Relaxed structures: P-421m BaTe3(100) on R-3m RbPrSe2(0001)

1 cell of BaTe3(100) on 2 of RbPrSe2(0001), with [001] along [11-20]; the film is strained by −1.1% and −4.9% in the plane and +3.6% along its normal. The learned potential PET-MAD placed the film on the substrate, for up to three pairs of terminations. DFT then relaxed up to 6 Å on each side of the interface, with the rest of the substrate held and the rest of the film rigid, and the same atoms of each slab alone.

The interface (6 Ba, 6 Pr, 6 Rb, 12 Se and 18 Te atoms), relaxed in r2SCAN+rVV10:
48
Lattice="-2.1889 3.7913 0 -6.5667 -3.7913 0 0 0 64" pbc="T T F"
Rb -4.407 -0.019 7.723
Se -2.195 -1.266 9.747
Se -6.57 -1.265 9.782
Pr -4.399 -2.538 11.412
Pr -2.173 1.273 11.381
Se -4.378 0 13.039
Se 0 0 13.039
Rb -6.567 -1.264 15.377
Rb -2.189 -1.264 15.377
Se -4.378 -2.527 17.716
Se -2.189 1.264 17.716
Pr -4.378 0 19.338
Pr 0 0 19.338
Se -6.567 -1.264 20.961
Se -2.189 -1.264 20.961
Rb -4.378 -2.527 23.3
Rb -2.189 1.264 23.3
Se -8.739 0.008 25.649
Se -4.358 0.021 25.654
Pr -6.556 -1.258 27.294
Pr -2.176 -1.239 27.272
Se -6.534 1.269 28.837
Se -2.197 1.294 28.95
Rb -4.44 -0.067 30.996
Te -7.211 -2.323 31.74
Te -4.948 -2.783 33.456
Ba -3.181 2.571 34.053
Te -4.206 -0.631 35.186
Te -7.344 -2.364 36.252
Ba -6.467 0.637 37.837
Te -2.96 2.146 37.858
Te -3.405 -0.139 39.489
Te -6.68 -1.991 40.336
Te -6.715 1.043 41.996
Ba -3.203 2.553 41.965
Te -4.078 -0.459 43.617
Te -7.367 -2.398 44.465
Ba -6.467 0.637 46.095
Te -2.96 2.146 46.116
Te -3.405 -0.139 47.747
Te -6.68 -1.991 48.594
Ba -3.203 2.553 50.223
Te -6.715 1.043 50.255
Te -4.051 -0.471 51.854
Te -0.965 1.353 52.9
Ba -6.465 0.661 54.083
Te -3.212 2.1 54.619
Te -3.663 -0.26 56.107

The strained slab of P-421m BaTe3(100) alone (6 Ba and 18 Te atoms), relaxed in r2SCAN+rVV10:
24
Lattice="-2.1889 3.7913 0 -6.5667 -3.7913 0 0 0 38.4" pbc="T T F"
Te -6.912 -2.058 7.159
Te -6.874 0.934 8.671
Ba -3.172 2.628 9.156
Te -4.2 -0.547 10.35
Te -7.344 -2.312 11.408
Ba -6.463 0.707 12.991
Te -2.955 2.215 13.011
Te -3.401 -0.069 14.642
Te -6.676 -1.921 15.489
Te -6.711 1.112 17.15
Ba -3.199 2.622 17.118
Te -4.073 -0.39 18.771
Te -7.362 -2.328 19.618
Ba -6.463 0.707 21.248
Te -2.955 2.215 21.27
Te -3.401 -0.069 22.9
Te -6.676 -1.921 23.747
Te -6.711 1.112 25.408
Ba -3.199 2.622 25.376
Te -4.047 -0.402 27.008
Te -0.961 1.422 28.053
Ba -6.46 0.73 29.236
Te -3.208 2.169 29.772
Te -3.659 -0.191 31.26
